Relaxed crystal structures

BeBP3 (I41md), relaxed in r2SCAN:
{"group": "I4_1md", "cell": {"a": 3.386, "c": 24.302}, "sites": [["P", "4a", 0, 0, 0], ["B", "4a", 0, 0, 0.7944], ["P", "4a", 0, 0, 0.5899], ["Be", "4a", 0, 0, 0.3907], ["P", "4a", 0, 0, 0.1915]]}

SiB2P2 (I41md), relaxed in r2SCAN:
{"group": "I4_1md", "cell": {"a": 3.319, "c": 23.739}, "sites": [["Si", "4a", 0, 0, 0], ["P", "4a", 0, 0, 0.8131], ["B", "4a", 0, 0, 0.6097], ["P", "4a", 0, 0, 0.4071], ["B", "4a", 0, 0, 0.2037]]}

Be6AsP3 (I41md), relaxed in r2SCAN:
{"group": "I4_1md", "cell": {"a": 7.256, "c": 20.664}, "sites": [["As", "4a", 0, 0, 0.0011], ["As", "4a", 0, 0, 0.5], ["P", "4a", 0, 0, 0.2519], ["P", "4a", 0, 0, 0.7467], ["P", "16c", 0.2492, 0.2486, 0.1251], ["Be", "8b", 0, 0.2467, 0.9338], ["Be", "8b", 0, 0.2687, 0.0661], ["Be", "8b", 0, 0.2652, 0.4341], ["Be", "8b", 0, 0.2495, 0.5659], ["Be", "8b", 0, 0.2429, 0.3105], ["Be", "8b", 0, 0.2473, 0.6891]]}

Be3P2 (I41/amd), relaxed in r2SCAN:
{"group": "I4_1/amd", "origin": 2, "cell": {"a": 7.185, "c": 20.475}, "sites": [["Be", "16h", 0, 0.0021, 0.31], ["Be", "16h", 0, 0.0094, 0.565], ["Be", "16h", 0, 0.0122, 0.9352], ["P", "8e", 0, 0.25, 0.0028], ["P", "8e", 0, 0.25, 0.2517], ["P", "16g", 0.2493, 0.4993, 0.875]]}

SiB10P10 (I41md), relaxed in r2SCAN:
{"group": "I4_1md", "cell": {"a": 3.234, "c": 96.372}, "sites": [["Si", "4a", 0, 0, 0], ["P", "4a", 0, 0, 0.7658], ["B", "4a", 0, 0, 0.5274], ["P", "4a", 0, 0, 0.2892], ["B", "4a", 0, 0, 0.0509], ["P", "4a", 0, 0, 0.8126], ["B", "4a", 0, 0, 0.5743], ["P", "4a", 0, 0, 0.3361], ["B", "4a", 0, 0, 0.0978], ["P", "4a", 0, 0, 0.8595], ["B", "4a", 0, 0, 0.6213], ["P", "4a", 0, 0, 0.383], ["B", "4a", 0, 0, 0.1447], ["P", "4a", 0, 0, 0.9065], ["B", "4a", 0, 0, 0.6682], ["P", "4a", 0, 0, 0.4299], ["B", "4a", 0, 0, 0.1916], ["P", "4a", 0, 0, 0.9534], ["B", "4a", 0, 0, 0.7151], ["P", "4a", 0, 0, 0.4769], ["B", "4a", 0, 0, 0.2384]]}

SiB10P10 (I41md), relaxed in PBEsol:
{"group": "I4_1md", "cell": {"a": 3.222, "c": 96.038}, "sites": [["Si", "4a", 0, 0, -0.0001], ["P", "4a", 0, 0, 0.7659], ["B", "4a", 0, 0, 0.5275], ["P", "4a", 0, 0, 0.2892], ["B", "4a", 0, 0, 0.0509], ["P", "4a", 0, 0, 0.8127], ["B", "4a", 0, 0, 0.5744], ["P", "4a", 0, 0, 0.3361], ["B", "4a", 0, 0, 0.0978], ["P", "4a", 0, 0, 0.8596], ["B", "4a", 0, 0, 0.6213], ["P", "4a", 0, 0, 0.383], ["B", "4a", 0, 0, 0.1447], ["P", "4a", 0, 0, 0.9065], ["B", "4a", 0, 0, 0.6682], ["P", "4a", 0, 0, 0.4299], ["B", "4a", 0, 0, 0.1916], ["P", "4a", 0, 0, 0.9533], ["B", "4a", 0, 0, 0.715], ["P", "4a", 0, 0, 0.4768], ["B", "4a", 0, 0, 0.2383]]}

SiB20P20 (I41md), relaxed in r2SCAN:
{"group": "I4_1md", "cell": {"a": 3.221, "c": 187.107}, "sites": [["Si", "4a", 0, 0, -0.0001], ["P", "4a", 0, 0, 0.7581], ["B", "4a", 0, 0, 0.5141], ["P", "4a", 0, 0, 0.2702], ["B", "4a", 0, 0, 0.0262], ["P", "4a", 0, 0, 0.7823], ["B", "4a", 0, 0, 0.5383], ["P", "4a", 0, 0, 0.2944], ["B", "4a", 0, 0, 0.0504], ["P", "4a", 0, 0, 0.8065], ["B", "4a", 0, 0, 0.5625], ["P", "4a", 0, 0, 0.3186], ["B", "4a", 0, 0, 0.0746], ["P", "4a", 0, 0, 0.8307], ["B", "4a", 0, 0, 0.5867], ["P", "4a", 0, 0, 0.3428], ["B", "4a", 0, 0, 0.0988], ["P", "4a", 0, 0, 0.8549], ["B", "4a", 0, 0, 0.6109], ["P", "4a", 0, 0, 0.367], ["B", "4a", 0, 0, 0.123], ["P", "4a", 0, 0, 0.8791], ["B", "4a", 0, 0, 0.6351], ["P", "4a", 0, 0, 0.3912], ["B", "4a", 0, 0, 0.1472], ["P", "4a", 0, 0, 0.9033], ["B", "4a", 0, 0, 0.6593], ["P", "4a", 0, 0, 0.4154], ["B", "4a", 0, 0, 0.1714], ["P", "4a", 0, 0, 0.9275], ["B", "4a", 0, 0, 0.6835], ["P", "4a", 0, 0, 0.4396], ["B", "4a", 0, 0, 0.1956], ["P", "4a", 0, 0, 0.9517], ["B", "4a", 0, 0, 0.7077], ["P", "4a", 0, 0, 0.4638], ["B", "4a", 0, 0, 0.2198], ["P", "4a", 0, 0, 0.9759], ["B", "4a", 0, 0, 0.7319], ["P", "4a", 0, 0, 0.488], ["B", "4a", 0, 0, 0.244]]}

SiB20P20 (P1), relaxed in r2SCAN:
{"group": "P1", "cell": {"a": 9.67, "b": 9.67, "c": 11.622, "alpha": 79.34, "beta": 65.41, "gamma": 86.81}, "sites": [["Si", "1a", 1.0013, 1.001, 1.0005], ["Si", "1a", 0.1515, 0.1033, 0.062], ["B", "1a", 0.0215, 0.2515, 0.1509], ["B", "1a", 0.0489, 0.4896, 0.2941], ["B", "1a", 0.0725, 0.7319, 0.4405], ["B", "1a", 0.0975, 0.9759, 0.5852], ["B", "1a", 0.1239, 0.2228, 0.7281], ["B", "1a", 0.1466, 0.4629, 0.8782], ["B", "1a", 0.1733, 0.7033, 0.0251], ["B", "1a", 0.1995, 0.9464, 0.1762], ["B", "1a", 0.2197, 0.1952, 0.3171], ["B", "1a", 0.2445, 0.4403, 0.4619], ["B", "1a", 0.269, 0.6829, 0.6093], ["B", "1a", 0.297, 0.9264, 0.7526], ["B", "1a", 0.3264, 0.1751, 0.8966], ["B", "1a", 0.3425, 0.4132, 0.049], ["B", "1a", 0.3647, 0.6569, 0.1953], ["B", "1a", 0.3916, 0.9024, 0.3433], ["B", "1a", 0.4131, 0.1472, 0.4887], ["B", "1a", 0.4385, 0.3915, 0.6336], ["B", "1a", 0.4639, 0.6341, 0.7806], ["B", "1a", 0.4873, 0.8786, 0.9266], ["B", "1a", 0.5122, 0.1218, 0.0734], ["B", "1a", 0.5367, 0.3656, 0.2195], ["B", "1a", 0.5611, 0.6094, 0.3655], ["B", "1a", 0.5876, 0.8532, 0.5117], ["B", "1a", 0.6095, 0.0973, 0.6565], ["B", "1a", 0.6364, 0.3429, 0.8044], ["B", "1a", 0.6576, 0.5868, 0.9511], ["B", "1a", 0.6772, 0.8268, 0.0989], ["B", "1a", 0.7038, 0.0749, 0.2475], ["B", "1a", 0.7302, 0.317, 0.3912], ["B", "1a", 0.7557, 0.5599, 0.5379], ["B", "1a", 0.7804, 0.8049, 0.6828], ["B", "1a", 0.8012, 0.0495, 0.8261], ["B", "1a", 0.8271, 0.2972, 0.9758], ["B", "1a", 0.853, 0.5373, 0.1216], ["B", "1a", 0.8776, 0.7775, 0.2717], ["B", "1a", 0.9033, 0.0244, 0.4141], ["B", "1a", 0.927, 0.268, 0.56], ["B", "1a", 0.952, 0.5114, 0.7062], ["B", "1a", 0.9749, 0.7519, 0.8509], ["P", "1a", 0.1576, 0.3382, 0.2032], ["P", "1a", 0.1821, 0.5807, 0.348], ["P", "1a", 0.2073, 0.8234, 0.4945], ["P", "1a", 0.231, 0.0673, 0.6402], ["P", "1a", 0.2576, 0.3117, 0.786], ["P", "1a", 0.2822, 0.5523, 0.9333], ["P", "1a", 0.3056, 0.7984, 0.0801], ["P", "1a", 0.331, 0.0409, 0.228], ["P", "1a", 0.3534, 0.2868, 0.3717], ["P", "1a", 0.3785, 0.5309, 0.5175], ["P", "1a", 0.4053, 0.7738, 0.6627], ["P", "1a", 0.4282, 0.0195, 0.8099], ["P", "1a", 0.4553, 0.2633, 0.9553], ["P", "1a", 0.4757, 0.5054, 0.1038], ["P", "1a", 0.4968, 0.7482, 0.2511], ["P", "1a", 0.523, 0.9943, 0.3993], ["P", "1a", 0.5473, 0.2385, 0.5428], ["P", "1a", 0.5731, 0.4816, 0.6894], ["P", "1a", 0.5972, 0.7267, 0.8354], ["P", "1a", 0.6208, 0.97, 0.9818], ["P", "1a", 0.6459, 0.2134, 0.1282], ["P", "1a", 0.6707, 0.4571, 0.2743], ["P", "1a", 0.6951, 0.699, 0.4223], ["P", "1a", 0.7209, 0.9452, 0.5662], ["P", "1a", 0.7421, 0.1897, 0.711], ["P", "1a", 0.7684, 0.436, 0.859], ["P", "1a", 0.7919, 0.6768, 0.0063], ["P", "1a", 0.7987, 0.9127, 0.1667], ["P", "1a", 0.8416, 0.1661, 0.2996], ["P", "1a", 0.8654, 0.4085, 0.4452], ["P", "1a", 0.8902, 0.6521, 0.5919], ["P", "1a", 0.9147, 0.8963, 0.737], ["P", "1a", 0.932, 0.1532, 0.8728], ["P", "1a", 0.9634, 0.3854, 0.0314], ["P", "1a", 0.9877, 0.6276, 0.177], ["P", "1a", 0.0136, 0.8716, 0.3239], ["P", "1a", 0.0369, 0.1158, 0.469], ["P", "1a", 0.0621, 0.361, 0.6129], ["P", "1a", 0.0859, 0.601, 0.7605], ["P", "1a", 0.1193, 0.8323, 0.8994]]}

SiB20P20 (I-4m2), relaxed in r2SCAN:
{"group": "I-4m2", "cell": {"a": 3.221, "c": 187.062}, "sites": [["B", "2a", 0, 0, 0], ["B", "2c", 0, 0.5, 0.25], ["Si", "4f", 0, 0.5, 0.0058], ["P", "4e", 0, 0, 0.514], ["P", "4e", 0, 0, 0.0261], ["P", "4e", 0, 0, 0.5382], ["P", "4e", 0, 0, 0.0503], ["P", "4e", 0, 0, 0.5624], ["P", "4e", 0, 0, 0.0745], ["P", "4e", 0, 0, 0.5866], ["P", "4e", 0, 0, 0.0987], ["P", "4e", 0, 0, 0.6108], ["P", "4e", 0, 0, 0.1229], ["P", "4e", 0, 0, 0.635], ["P", "4e", 0, 0, 0.1471], ["P", "4e", 0, 0, 0.6592], ["P", "4e", 0, 0, 0.1713], ["P", "4e", 0, 0, 0.6834], ["P", "4e", 0, 0, 0.1955], ["P", "4e", 0, 0, 0.7076], ["P", "4e", 0, 0, 0.2197], ["P", "4e", 0, 0, 0.7318], ["P", "4e", 0, 0, 0.2439], ["B", "4f", 0, 0.5, 0.52], ["B", "4f", 0, 0.5, 0.0321], ["B", "4f", 0, 0.5, 0.5442], ["B", "4f", 0, 0.5, 0.0563], ["B", "4f", 0, 0.5, 0.5684], ["B", "4f", 0, 0.5, 0.0805], ["B", "4f", 0, 0.5, 0.5926], ["B", "4f", 0, 0.5, 0.1047], ["B", "4f", 0, 0.5, 0.6168], ["B", "4f", 0, 0.5, 0.1289], ["B", "4f", 0, 0.5, 0.6411], ["B", "4f", 0, 0.5, 0.1532], ["B", "4f", 0, 0.5, 0.6653], ["B", "4f", 0, 0.5, 0.1774], ["B", "4f", 0, 0.5, 0.6895], ["B", "4f", 0, 0.5, 0.2016], ["B", "4f", 0, 0.5, 0.7137], ["B", "4f", 0, 0.5, 0.2258], ["B", "4f", 0, 0.5, 0.7379]]}
